Relaxed structures from a DFT study of an O vacancy in amorphous In-Zn oxide (In:Zn = 1:5)

They can include metastable forms and reference structures, such as a clean host or a free molecule. Learned potentials proposed many of the starting structures, and made any amorphous part.

A periodic cell (In12O77Zn60, charge +2), relaxed in r2SCAN:
149
Lattice="12.3083 0 0 0 12.3083 0 0 0 12.3083" pbc="T T T"
O 0.572 0.164 0.073
O 1.924 9.361 0.138
Zn 7.614 6.231 0.181
Zn 5.907 0.005 0.308
Zn 8.527 11.436 0.28
O 4.672 8.369 0.377
O 9.514 5.408 0.502
Zn 6.098 2.723 0.796
Zn 9.342 2.078 0.872
O 0.279 6.746 0.892
Zn 11.256 11.746 0.901
Zn 3.532 9.967 1.066
O 3.096 1.08 1.203
O 4.562 3.809 1.205
Zn 2.767 2.97 1.297
O 5.114 10.961 1.429
In 0.362 8.769 1.485
O 7.858 2.935 1.739
O 10.442 8.277 1.719
In 2.08 6.089 1.772
Zn 1.485 12.296 1.818
Zn 5.259 7.421 1.908
O 10.31 0.816 2.028
In 10.856 6.203 1.976
O 5.977 1.091 2.085
Zn 8.276 4.684 2.087
O 6.713 5.984 2.059
O 12.289 10.647 2.141
O 8.348 10.765 2.134
O 1.676 4.134 2.308
Zn 6.544 10.332 2.516
O 2.759 10.992 2.635
In 4.31 0.117 2.829
Zn 5.162 4.726 2.809
O 3.942 6.281 2.869
Zn 9.509 9.35 3.031
O 6.321 8.505 3.124
Zn 11.373 1.862 3.229
O 1.513 7.998 3.177
O 9.197 5.761 3.327
Zn 9.144 12.147 3.264
Zn 6.959 2.138 3.355
O 0.559 0.747 3.494
Zn 7.593 7.045 3.616
O 11.955 5.647 3.768
Zn 2.252 9.762 3.995
Zn 12.069 11.182 3.983
O 5.764 3.463 4.17
Zn 1.355 4.408 4.15
O 10.222 10.827 4.246
O 8.183 1.065 4.384
O 5.76 11.186 4.417
Zn 3.202 7.063 4.454
O 10.735 3.013 4.614
O 8.816 8.389 4.609
Zn 10.341 5.005 4.706
Zn 0.413 7.199 4.696
O 3.69 0.842 4.822
Zn 5.625 9.183 4.759
O 3.66 8.832 4.929
O 1.253 10.944 5.223
In 1.645 0.774 5.303
O 1.974 5.889 5.342
O 1.551 2.933 5.393
Zn 9.191 2.243 5.529
O 6.772 6.286 5.478
Zn 7.185 12.139 5.508
Zn 4.695 2.413 5.557
Zn 6.413 4.418 5.787
O 11.822 8.488 5.793
Zn 12.139 3.089 6.027
In 9.848 9.706 6.003
Zn 4.629 11.819 5.951
Zn 8.431 7.09 6.082
O 9.858 5.76 6.401
O 5.914 1.116 6.514
O 7.971 3.507 6.5
O 5.781 8.771 6.62
O 8.134 10.941 6.691
O 4.605 3.979 6.764
Zn 0.58 9.911 6.783
Zn 2.96 5.12 6.89
Zn 3.814 8.9 6.877
Zn 5.819 6.897 7.073
Zn 10.985 7.255 7.102
O 9.456 1.401 7.25
O 11.22 10.886 7.237
O 1.089 0.921 7.334
O 11.275 3.718 7.542
O 9.264 8.19 7.498
O 3.726 6.882 7.551
Zn 7.425 1.921 7.699
Zn 6.629 10.096 7.686
O 4.681 11.064 7.733
Zn 9.57 11.869 7.743
O 2.214 9.439 7.808
In 9.233 4.387 7.927
Zn 2.055 2.283 8.218
O 0.101 6.819 8.204
Zn 5.087 0.56 8.445
Zn 10.872 2.046 8.435
O 1.943 4.194 8.415
Zn 1.872 7.624 8.386
Zn 0.132 4.919 8.459
Zn 0.203 11.998 8.586
Zn 4.751 3.579 8.743
O 6.54 6.639 8.879
O 6.916 0.506 9.058
O 3.769 1.841 9.078
O 6.663 3.245 9.088
Zn 3.393 10.346 9.203
Zn 4.567 6.821 9.382
O 7.25 9.472 9.401
In 8.525 7.747 9.46
O 9.481 2.982 9.63
O 9.038 5.651 9.617
O 9.643 11.693 9.662
O 11.924 1.225 9.767
Zn 7.038 4.993 9.832
O 0.376 10.533 9.789
Zn 7.768 11.319 9.923
O 4.181 4.995 10.009
O 4.286 8.674 10.021
O 1.743 7.074 10.232
Zn 10.863 10.254 10.249
Zn 12.056 7.135 10.257
O 12.133 5.081 10.445
Zn 7.117 1.891 10.478
O 10.476 8.25 10.46
Zn 10.023 1.138 10.623
In 2.063 4.923 10.612
O 3.185 11.584 10.684
In 10.243 4.394 11.071
In 3.431 1.277 11.218
In 6.038 9.084 11.202
Zn 1.406 10.984 11.327
Zn 0.304 1.933 11.53
O 2.048 2.91 11.516
Zn 2.987 7.914 11.5
O 5.486 1.597 11.591
O 6.883 10.945 11.643
O 6.654 4.785 11.704
O 7.85 7.936 11.657
O 8.413 1.005 11.791
Zn 4.757 5.011 11.957
O 10.853 2.63 12.081
O 10.185 10.54 12.146
O 3.061 5.966 12.265
Zn 9.648 8.622 12.262

A periodic cell (In12O77Zn60, charge +2), relaxed in HSE06:
149
Lattice="12.3083 0 0 0 12.3083 0 0 0 12.3083" pbc="T T T"
O 0.57 0.166 0.086
O 1.921 9.359 0.147
Zn 7.625 6.245 0.165
Zn 8.52 11.421 0.283
Zn 5.886 12.292 0.308
O 4.686 8.373 0.371
O 9.53 5.415 0.496
Zn 6.075 2.685 0.83
Zn 9.328 2.063 0.867
O 0.289 6.751 0.931
Zn 11.262 11.734 0.916
Zn 3.537 9.962 1.069
O 3.098 1.081 1.207
O 4.568 3.81 1.204
Zn 2.773 2.972 1.284
In 0.382 8.765 1.504
O 5.111 10.96 1.451
O 7.852 2.935 1.742
In 2.085 6.064 1.75
O 10.453 8.276 1.715
Zn 1.485 12.302 1.827
Zn 5.268 7.432 1.911
O 10.308 0.819 2.031
In 10.853 6.213 1.981
O 5.97 1.078 2.107
Zn 8.274 4.691 2.058
O 6.719 5.992 2.051
O 8.348 10.764 2.142
O 12.288 10.63 2.152
O 1.687 4.132 2.308
Zn 6.544 10.339 2.54
O 2.761 10.998 2.635
In 4.3 0.119 2.825
Zn 5.168 4.737 2.801
O 3.932 6.287 2.843
Zn 9.522 9.355 3.032
O 6.324 8.505 3.135
Zn 11.373 1.863 3.229
O 1.516 8.015 3.192
O 9.202 5.75 3.314
Zn 9.15 12.142 3.268
Zn 6.969 2.134 3.358
O 0.555 0.748 3.505
Zn 7.594 7.039 3.622
O 11.949 5.648 3.757
Zn 2.254 9.782 4.006
Zn 12.069 11.187 3.987
Zn 1.354 4.413 4.149
O 5.774 3.47 4.167
O 10.224 10.825 4.257
O 8.189 1.062 4.391
Zn 3.179 7.079 4.414
O 5.767 11.183 4.43
O 10.736 3.001 4.626
O 8.835 8.384 4.606
Zn 10.342 4.995 4.694
Zn 0.41 7.196 4.687
O 3.685 0.841 4.817
Zn 5.613 9.186 4.764
O 3.654 8.835 4.929
O 1.254 10.962 5.231
In 1.648 0.782 5.299
O 1.981 5.893 5.33
O 1.544 2.929 5.376
Zn 9.189 2.237 5.546
Zn 4.704 2.414 5.546
O 6.791 6.281 5.492
Zn 7.19 12.14 5.516
Zn 6.428 4.413 5.786
O 11.819 8.485 5.79
Zn 4.633 11.825 5.946
Zn 12.137 3.05 6.037
In 9.847 9.702 6.002
Zn 8.46 7.084 6.071
O 9.881 5.758 6.396
O 5.916 1.118 6.514
O 7.989 3.519 6.52
O 5.771 8.771 6.621
O 8.137 10.93 6.688
O 4.609 3.977 6.759
Zn 0.576 9.909 6.774
Zn 2.969 5.123 6.878
Zn 3.802 8.878 6.872
Zn 5.828 6.904 7.073
Zn 10.99 7.264 7.104
O 11.211 10.881 7.233
O 1.052 0.956 7.314
O 9.452 1.397 7.264
O 11.287 3.725 7.542
O 9.267 8.191 7.5
O 3.727 6.879 7.554
Zn 7.431 1.933 7.719
Zn 6.629 10.083 7.685
O 4.674 11.069 7.728
Zn 9.562 11.862 7.743
O 2.211 9.435 7.809
In 9.26 4.404 7.92
Zn 2.06 2.282 8.215
O 0.101 6.819 8.209
Zn 5.09 0.557 8.435
Zn 10.86 2.071 8.443
O 1.949 4.197 8.413
Zn 1.874 7.624 8.396
Zn 0.143 4.921 8.464
Zn 0.174 12.015 8.582
Zn 4.745 3.576 8.739
O 6.544 6.638 8.875
O 6.91 0.503 9.064
O 3.764 1.833 9.076
O 6.652 3.24 9.099
Zn 3.4 10.347 9.199
Zn 4.576 6.815 9.374
O 7.252 9.469 9.402
In 8.528 7.751 9.456
O 9.484 3.012 9.627
O 9.045 5.66 9.601
O 9.631 11.69 9.661
O 11.897 1.228 9.772
Zn 7.051 4.991 9.823
O 0.37 10.554 9.788
Zn 7.759 11.318 9.932
O 4.176 4.99 10.008
O 4.294 8.67 10.028
O 1.748 7.062 10.234
Zn 12.055 7.127 10.243
Zn 10.86 10.259 10.247
Zn 7.078 1.879 10.487
O 12.136 5.076 10.451
O 10.475 8.251 10.452
Zn 9.999 1.141 10.617
In 2.071 4.923 10.602
O 3.175 11.597 10.678
In 10.251 4.397 11.069
In 3.419 1.276 11.211
In 6.044 9.076 11.194
Zn 1.401 10.99 11.326
Zn 0.285 1.928 11.533
O 2.047 2.901 11.502
Zn 2.988 7.915 11.502
O 5.461 1.582 11.607
O 7.855 7.947 11.645
O 6.66 4.814 11.691
O 6.874 10.931 11.65
O 8.398 0.997 11.791
Zn 4.762 4.994 11.946
O 10.838 2.643 12.084
O 10.184 10.548 12.147
O 3.058 5.954 12.254
Zn 9.664 8.626 12.253

A periodic cell (In12O77Zn60, charge +2), relaxed in r2SCAN:
149
Lattice="12.3083 0 0 0 12.3083 0 0 0 12.3083" pbc="T T T"
Zn 9.828 7.897 0.03
O 1.537 9.693 0.017
O 0.512 0.4 0.08
O 2.792 4.97 0.096
Zn 8.28 11.127 0.15
Zn 7.514 6.151 0.157
O 9.824 5.846 0.493
Zn 9.201 1.994 0.591
O 0.521 6.876 0.777
Zn 6.073 2.268 0.913
O 3.37 8.085 0.955
Zn 11.232 11.899 0.963
O 3.02 1.522 1.144
O 5.029 3.891 1.185
Zn 3.112 10.007 1.264
O 4.808 10.955 1.325
Zn 3.062 3.442 1.448
In 0.292 8.852 1.517
O 7.831 2.826 1.699
In 2.371 6.321 1.67
Zn 5.124 7.629 1.655
Zn 1.373 0.586 1.808
Zn 8.712 4.503 1.808
O 10.52 8.132 1.804
O 10.262 1.001 1.941
In 11.374 5.921 1.911
O 8.302 10.825 2.066
O 7.385 5.896 2.256
O 11.804 10.583 2.264
O 5.996 0.982 2.41
Zn 6.413 10.676 2.415
O 1.853 4.461 2.516
O 2.439 11.33 2.584
In 4.143 0.272 2.658
O 10.429 4.123 2.658
Zn 5.599 4.9 2.766
O 6.254 8.674 2.799
Zn 9.856 9.678 2.794
O 4.244 6.327 2.926
Zn 9.067 0.007 3.111
Zn 11.169 2.286 3.112
Zn 7.812 7.545 3.076
O 1.509 8.284 3.204
O 0.407 1.064 3.449
Zn 7.024 2.269 3.441
O 12.081 5.863 3.884
Zn 2.158 10.021 4.026
Zn 11.99 11.513 3.968
O 5.814 3.59 4.228
Zn 1.409 4.619 4.32
Zn 3.305 7.196 4.347
O 10.133 11.056 4.253
O 8.2 1.096 4.43
O 8.857 8.436 4.376
O 5.739 11.119 4.372
Zn 10.633 4.722 4.555
Zn 5.579 9.141 4.553
Zn 0.531 7.426 4.689
O 3.612 0.923 4.754
O 3.607 9.032 4.862
O 10.856 2.801 5.034
O 1.187 11.242 5.241
In 1.572 1.069 5.252
O 2.085 6.164 5.405
Zn 7.13 12.127 5.389
Zn 4.681 2.433 5.509
O 1.534 3.175 5.561
Zn 9.239 2.062 5.722
Zn 8.435 7.226 5.789
O 11.864 8.683 5.754
Zn 4.53 11.799 5.789
Zn 6.344 4.426 5.897
O 10.003 5.88 5.932
In 9.897 9.785 5.873
O 5.801 8.536 6.378
O 5.82 1.054 6.474
Zn 12.168 2.929 6.475
O 7.905 3.339 6.463
O 8.086 10.884 6.537
O 7.229 5.985 6.584
O 4.565 3.959 6.795
Zn 3.817 8.883 6.805
Zn 0.603 10.068 6.768
Zn 2.94 5.138 6.878
Zn 11.1 7.258 6.873
O 11.194 11.048 7.119
O 9.399 8.203 7.314
O 0.807 1.27 7.351
In 8.995 4.805 7.401
Zn 6.592 9.976 7.388
Zn 5.885 7.005 7.54
O 9.202 1.303 7.556
O 3.695 6.921 7.644
O 4.626 10.895 7.556
Zn 7.258 1.853 7.719
O 10.92 3.767 7.787
O 2.184 9.431 7.779
Zn 9.426 11.732 7.759
O 0.047 6.871 8.211
Zn 4.963 0.406 8.322
O 1.792 4.32 8.347
Zn 1.834 7.575 8.265
Zn 12.286 12.125 8.416
Zn 1.96 2.351 8.508
Zn 12.248 4.971 8.477
Zn 10.498 2.159 8.66
Zn 4.779 3.494 8.723
O 3.779 1.769 9
O 6.738 0.303 9.072
O 7.152 9.145 9.054
O 6.689 3.138 9.187
Zn 3.349 10.297 9.196
O 9.076 5.693 9.275
In 8.893 7.901 9.346
O 6.167 6.606 9.403
O 9.398 10.921 9.48
Zn 4.135 6.668 9.558
O 0.427 10.753 9.683
O 11.348 0.97 9.776
Zn 7.473 10.982 9.759
Zn 7.069 4.963 9.858
O 4.125 4.752 10.093
O 1.926 6.955 10.225
O 4.138 8.704 10.175
Zn 12.24 7.058 10.349
Zn 11.046 10.109 10.321
Zn 6.924 1.665 10.517
In 1.936 4.728 10.545
O 12.027 5.085 10.47
O 1.64 2.556 10.612
O 10.722 8.185 10.558
Zn 9.856 0.16 10.682
O 3.341 11.613 10.745
In 6.153 8.409 10.836
In 9.976 4.678 11.055
In 3.32 1.428 11.176
Zn 12.209 1.965 11.324
Zn 1.332 11.301 11.265
O 8.141 7.778 11.397
Zn 2.657 8.296 11.445
O 7.86 4.475 11.532
O 6.682 10.444 11.499
O 8.28 0.758 11.638
O 5.353 1.287 11.666
O 10.527 2.804 11.719
Zn 5.157 11.585 11.827
Zn 4.735 5.081 11.96
O 10.205 10.918 11.99
O 5.663 6.811 12.259

A periodic cell (In12O77Zn60, charge +2), relaxed in r2SCAN:
149
Lattice="12.3083 0 0 0 12.3083 0 0 0 12.3083" pbc="T T T"
Zn 9.804 7.914 0.048
O 0.504 0.397 0.077
O 2.788 4.996 0.078
Zn 7.518 6.148 0.149
Zn 8.281 11.107 0.142
O 9.823 5.842 0.489
Zn 9.191 1.982 0.579
O 0.468 6.902 0.645
Zn 6.062 2.26 0.913
O 3.384 8.098 0.932
Zn 11.219 11.905 0.957
O 3.01 1.537 1.149
O 5.009 3.88 1.174
Zn 3.113 10.013 1.252
O 4.807 10.962 1.318
Zn 3.028 3.467 1.427
In 0.267 8.88 1.485
In 2.351 6.364 1.635
Zn 5.133 7.625 1.638
O 7.823 2.819 1.69
Zn 1.366 0.585 1.804
Zn 8.71 4.493 1.802
O 10.527 8.13 1.812
O 10.25 1 1.939
In 11.376 5.915 1.895
O 8.295 10.814 2.06
O 7.382 5.89 2.248
O 11.797 10.596 2.263
O 5.994 0.975 2.413
Zn 6.405 10.678 2.419
O 1.783 4.506 2.457
O 10.429 4.113 2.644
O 2.435 11.324 2.573
In 4.134 0.279 2.655
Zn 5.6 4.885 2.75
O 6.239 8.672 2.803
Zn 9.842 9.668 2.807
O 4.24 6.309 2.886
Zn 9.057 0.001 3.105
Zn 11.163 2.28 3.114
Zn 7.79 7.535 3.084
O 1.499 8.24 3.122
O 0.402 1.061 3.445
Zn 7.024 2.264 3.441
O 12.065 5.874 3.86
Zn 2.147 9.997 3.998
Zn 11.982 11.511 3.973
O 5.817 3.59 4.224
O 10.124 11.055 4.25
Zn 1.397 4.611 4.282
Zn 3.337 7.15 4.332
O 8.2 1.091 4.431
O 8.839 8.435 4.373
O 5.73 11.113 4.377
Zn 10.626 4.718 4.536
Zn 5.554 9.141 4.554
Zn 0.556 7.421 4.667
O 3.606 0.925 4.752
O 3.577 8.995 4.843
O 10.866 2.806 5.04
In 1.562 1.069 5.249
O 1.194 11.231 5.221
O 2.087 6.146 5.365
Zn 7.129 12.122 5.394
Zn 4.675 2.436 5.507
O 1.532 3.181 5.534
Zn 9.25 2.056 5.72
O 11.872 8.694 5.699
Zn 8.433 7.222 5.791
Zn 4.523 11.803 5.792
Zn 6.347 4.419 5.899
O 9.99 5.873 5.906
In 9.896 9.781 5.87
O 5.764 8.525 6.378
O 5.823 1.058 6.471
Zn 12.184 2.973 6.489
O 7.915 3.337 6.462
O 8.08 10.874 6.541
O 7.227 5.982 6.588
Zn 0.604 10.059 6.748
O 4.556 3.964 6.788
Zn 11.122 7.246 6.815
Zn 3.775 8.822 6.793
Zn 2.907 5.144 6.883
O 11.199 11.046 7.104
O 0.807 1.27 7.337
O 9.423 8.195 7.299
In 9.008 4.806 7.396
Zn 6.578 9.96 7.381
Zn 5.877 6.996 7.541
O 9.213 1.29 7.552
O 3.656 6.909 7.647
O 4.63 10.902 7.554
Zn 7.272 1.848 7.713
O 10.934 3.781 7.81
O 2.178 9.434 7.775
Zn 9.43 11.718 7.764
O 0.039 6.873 8.155
Zn 4.982 0.407 8.318
O 1.763 4.302 8.34
Zn 1.762 7.614 8.34
Zn 12.287 12.121 8.403
Zn 1.963 2.337 8.502
Zn 12.22 5.037 8.537
Zn 10.506 2.159 8.653
Zn 4.788 3.483 8.706
O 3.785 1.76 8.994
O 7.184 9.114 9.03
O 6.758 0.286 9.065
O 6.695 3.124 9.184
Zn 3.366 10.313 9.163
O 9.074 5.691 9.274
In 8.971 7.91 9.345
O 6.134 6.583 9.401
Zn 4.11 6.65 9.546
O 9.423 10.866 9.473
O 0.439 10.759 9.675
Zn 7.49 10.954 9.74
O 11.345 0.958 9.767
Zn 7.067 4.957 9.848
O 4.129 4.723 10.087
O 4.158 8.72 10.14
O 1.95 6.948 10.253
Zn 11.087 10.068 10.329
Zn 6.936 1.647 10.511
In 1.959 4.692 10.517
O 12.044 5.062 10.527
O 1.645 2.531 10.61
O 10.784 8.15 10.616
Zn 9.868 0.118 10.67
O 3.347 11.607 10.742
Zn 0.018 6.995 10.822
In 6.169 8.387 10.798
In 9.964 4.668 11.048
In 3.333 1.42 11.173
Zn 12.201 1.96 11.315
Zn 1.34 11.315 11.254
O 8.155 7.769 11.376
Zn 2.708 8.34 11.416
O 7.853 4.47 11.528
O 6.689 10.424 11.48
O 8.294 0.732 11.626
O 5.364 1.272 11.662
O 10.515 2.793 11.707
Zn 5.168 11.567 11.814
Zn 4.736 5.081 11.953
O 10.214 10.889 11.991
O 5.671 6.809 12.246
O 1.537 9.694 12.306

A periodic cell (In12O77Zn60, charge +2), relaxed in HSE06:
149
Lattice="12.3083 0 0 0 12.3083 0 0 0 12.3083" pbc="T T T"
Zn 9.844 7.884 0.008
O 1.535 9.684 0.026
O 0.504 0.397 0.078
O 2.781 4.955 0.077
Zn 7.504 6.165 0.15
Zn 8.282 11.129 0.149
O 9.845 5.852 0.484
Zn 9.199 1.987 0.585
O 0.53 6.87 0.821
Zn 6.059 2.268 0.914
O 3.35 8.07 0.966
Zn 11.23 11.887 0.959
O 3.019 1.51 1.131
O 5.022 3.894 1.178
Zn 3.111 10.001 1.261
O 4.804 10.954 1.325
Zn 3.063 3.428 1.434
In 0.309 8.845 1.533
Zn 5.111 7.617 1.65
O 7.827 2.824 1.687
In 2.377 6.288 1.65
Zn 1.374 0.578 1.801
Zn 8.705 4.504 1.798
O 10.536 8.135 1.786
O 10.257 0.993 1.939
In 11.364 5.931 1.915
O 8.295 10.813 2.061
O 7.383 5.901 2.242
O 11.813 10.574 2.257
O 5.97 0.991 2.411
Zn 6.405 10.66 2.421
O 1.874 4.451 2.512
In 4.133 0.273 2.64
O 10.422 4.138 2.646
O 2.45 11.331 2.584
Zn 5.593 4.893 2.764
O 6.234 8.665 2.804
Zn 9.864 9.67 2.785
O 4.232 6.319 2.916
Zn 11.162 2.287 3.1
Zn 7.794 7.553 3.068
Zn 9.074 12.298 3.109
O 1.506 8.306 3.225
O 0.407 1.062 3.444
Zn 7.027 2.259 3.427
O 12.081 5.856 3.873
Zn 2.163 10.033 4.035
Zn 11.99 11.514 3.955
O 5.828 3.588 4.227
O 10.139 11.035 4.248
Zn 1.424 4.617 4.311
Zn 3.28 7.21 4.317
O 8.2 1.085 4.421
O 8.857 8.415 4.373
O 5.75 11.113 4.376
Zn 10.637 4.722 4.546
Zn 5.572 9.145 4.561
O 3.605 0.918 4.744
Zn 0.525 7.416 4.68
O 3.608 9.032 4.864
O 10.844 2.802 5.018
In 1.574 1.064 5.235
O 1.182 11.25 5.239
O 2.093 6.159 5.396
Zn 7.139 12.12 5.39
Zn 4.684 2.429 5.493
O 1.525 3.155 5.537
Zn 9.23 2.059 5.712
Zn 8.454 7.218 5.802
O 11.854 8.669 5.752
Zn 4.537 11.802 5.777
Zn 6.352 4.409 5.904
O 10.013 5.874 5.935
In 9.899 9.772 5.864
O 5.8 8.526 6.381
O 5.821 1.05 6.467
Zn 12.162 2.905 6.451
O 7.92 3.342 6.475
O 8.091 10.862 6.526
O 7.237 5.975 6.578
O 4.569 3.95 6.791
Zn 3.816 8.874 6.802
Zn 0.597 10.059 6.753
Zn 2.95 5.138 6.872
Zn 11.096 7.263 6.888
O 11.187 11.034 7.112
O 0.807 1.264 7.335
O 9.399 8.202 7.325
In 9.01 4.804 7.388
Zn 6.6 9.956 7.386
O 9.196 1.292 7.539
Zn 5.886 6.984 7.528
O 4.618 10.894 7.55
O 3.701 6.914 7.646
Zn 7.261 1.852 7.72
Zn 9.42 11.72 7.742
O 10.927 3.759 7.768
O 2.18 9.421 7.775
O 0.059 6.849 8.198
Zn 4.97 0.401 8.308
O 1.798 4.309 8.344
Zn 1.842 7.57 8.272
Zn 12.266 12.127 8.413
Zn 1.961 2.34 8.499
Zn 12.254 4.949 8.476
Zn 10.486 2.153 8.632
Zn 4.774 3.485 8.724
O 3.778 1.757 8.995
O 6.737 0.291 9.063
O 7.165 9.141 9.059
O 6.684 3.131 9.187
Zn 3.355 10.289 9.188
O 9.085 5.675 9.261
In 8.875 7.872 9.344
O 6.181 6.604 9.397
O 9.396 10.947 9.476
Zn 4.15 6.668 9.556
O 0.411 10.758 9.682
O 11.341 0.989 9.766
Zn 7.085 4.953 9.85
Zn 7.481 10.977 9.771
O 4.125 4.756 10.088
O 1.922 6.948 10.225
O 4.143 8.699 10.183
Zn 12.227 7.042 10.301
Zn 11.026 10.102 10.302
Zn 6.908 1.642 10.508
In 1.942 4.723 10.528
O 12.027 5.074 10.462
O 10.71 8.174 10.525
O 1.655 2.553 10.613
Zn 9.86 0.163 10.681
O 3.331 11.613 10.742
In 6.158 8.408 10.824
In 9.982 4.677 11.066
In 3.317 1.414 11.16
Zn 12.212 1.964 11.317
Zn 1.318 11.287 11.265
O 8.139 7.779 11.39
O 7.877 4.497 11.532
Zn 2.656 8.283 11.451
O 6.676 10.436 11.497
O 8.278 0.757 11.631
O 5.339 1.285 11.661
O 10.528 2.811 11.72
Zn 5.152 11.58 11.829
Zn 4.725 5.083 11.959
O 10.201 10.92 11.98
O 5.652 6.823 12.243

A periodic cell (In12O77Zn60, charge +2), relaxed in r2SCAN:
149
Lattice="12.3083 0 0 0 12.3083 0 0 0 12.3083" pbc="T T T"
O 5.466 7.296 0.042
O 0.604 0.225 0.076
O 1.848 9.36 0.057
Zn 7.379 6.355 0.205
Zn 8.606 11.42 0.287
Zn 5.933 12.163 0.271
Zn 6.222 3.056 0.437
O 9.573 5.296 0.538
Zn 3.371 10.315 0.704
Zn 9.306 2.058 0.889
O 0.259 6.761 0.897
O 5.221 10.29 0.869
Zn 11.293 11.786 0.925
O 4.622 3.913 1.13
O 3.161 1.138 1.324
Zn 2.853 3.068 1.284
In 0.328 8.771 1.485
O 7.756 2.878 1.705
O 10.453 8.279 1.737
Zn 1.508 0.051 1.829
In 2.056 6.135 1.828
Zn 5.298 7.422 1.935
O 10.29 0.814 2.04
Zn 8.315 4.638 2.023
In 10.86 6.182 1.984
O 0.081 10.68 2.118
O 8.333 10.721 2.114
O 6.15 0.427 2.17
O 6.768 5.886 2.176
O 1.712 4.165 2.311
Zn 6.451 10.425 2.446
O 2.893 11.001 2.52
Zn 5.194 4.7 2.815
In 4.286 0.169 2.934
O 3.972 6.297 2.877
Zn 9.429 9.31 3.016
O 6.349 8.538 3.081
Zn 6.863 1.978 3.196
O 1.525 8.012 3.153
Zn 11.347 1.84 3.266
O 9.246 5.677 3.329
Zn 9.104 12.105 3.261
O 0.546 0.726 3.457
Zn 7.617 6.991 3.617
O 11.998 5.648 3.775
Zn 2.336 9.752 3.889
Zn 12.07 11.135 3.973
O 5.726 3.319 4.124
Zn 1.339 4.414 4.157
O 10.223 10.788 4.217
O 8.146 1.049 4.366
Zn 3.261 7.037 4.493
O 5.707 11.129 4.47
O 8.788 8.346 4.607
O 10.776 2.955 4.681
Zn 10.403 4.936 4.705
Zn 0.454 7.196 4.701
Zn 5.666 9.123 4.749
O 3.706 0.807 4.877
O 3.679 8.828 4.928
O 1.314 10.913 5.147
In 1.656 0.777 5.229
O 1.604 2.931 5.314
O 2.005 5.901 5.372
Zn 9.178 2.204 5.527
O 6.742 6.235 5.485
Zn 7.159 12.122 5.503
Zn 4.674 2.396 5.621
Zn 6.418 4.35 5.724
O 11.828 8.483 5.77
In 9.843 9.669 5.981
Zn 4.622 11.75 6.018
Zn 12.232 2.897 6.117
Zn 8.403 7.044 6.089
O 9.85 5.735 6.363
O 7.955 3.464 6.514
O 5.888 1.071 6.551
O 5.793 8.738 6.623
Zn 0.62 9.885 6.723
O 8.149 10.938 6.688
O 4.626 3.97 6.789
Zn 2.964 5.079 6.916
Zn 3.827 8.917 6.88
O 0.893 1.03 7.138
Zn 5.799 6.845 7.094
Zn 10.975 7.222 7.058
O 11.23 10.862 7.186
O 9.526 1.431 7.277
O 11.312 3.708 7.528
O 9.259 8.162 7.481
O 3.751 6.884 7.598
Zn 7.416 1.919 7.72
Zn 6.66 10.041 7.692
Zn 9.61 11.891 7.678
O 2.227 9.438 7.827
O 4.66 11.027 7.816
In 9.288 4.356 7.881
O 0.107 6.773 8.126
Zn 1.879 7.573 8.282
Zn 0.177 4.885 8.45
Zn 0.194 12.041 8.422
Zn 5.077 0.556 8.462
Zn 10.963 2.042 8.505
Zn 1.81 2.177 8.509
O 1.988 4.152 8.459
Zn 4.662 3.571 8.794
O 6.54 6.611 8.902
O 6.934 0.461 9.038
O 3.698 1.773 9.135
O 6.589 3.176 9.135
Zn 3.431 10.302 9.308
O 7.267 9.442 9.406
Zn 4.608 6.887 9.457
In 8.54 7.719 9.47
O 0.173 1.523 9.568
O 9.523 2.963 9.601
O 9.049 5.61 9.576
O 9.756 11.825 9.64
O 0.381 10.668 9.697
Zn 7.041 4.941 9.817
Zn 7.87 11.272 9.835
O 4.203 5.038 10.073
O 1.717 7.041 10.128
Zn 12.051 7.105 10.176
O 4.262 8.71 10.243
Zn 10.897 10.276 10.211
O 12.13 5.06 10.439
O 10.549 8.293 10.39
Zn 7.027 1.789 10.486
Zn 9.858 1.224 10.622
In 2.084 4.925 10.626
O 3.23 11.515 10.927
In 10.233 4.396 11.066
In 3.439 1.286 11.28
Zn 1.313 11.068 11.272
Zn 2.826 7.908 11.442
In 6.118 9.085 11.382
Zn 0.325 1.978 11.502
O 2.094 2.933 11.591
O 8.041 7.939 11.632
O 7.055 10.964 11.555
O 5.477 1.534 11.706
O 6.759 4.692 11.711
O 8.335 1.016 11.834
O 10.798 2.496 11.962
Zn 4.792 5.36 12.01
O 10.286 10.561 12.127
Zn 9.758 8.62 12.238
O 2.935 6.084 12.277
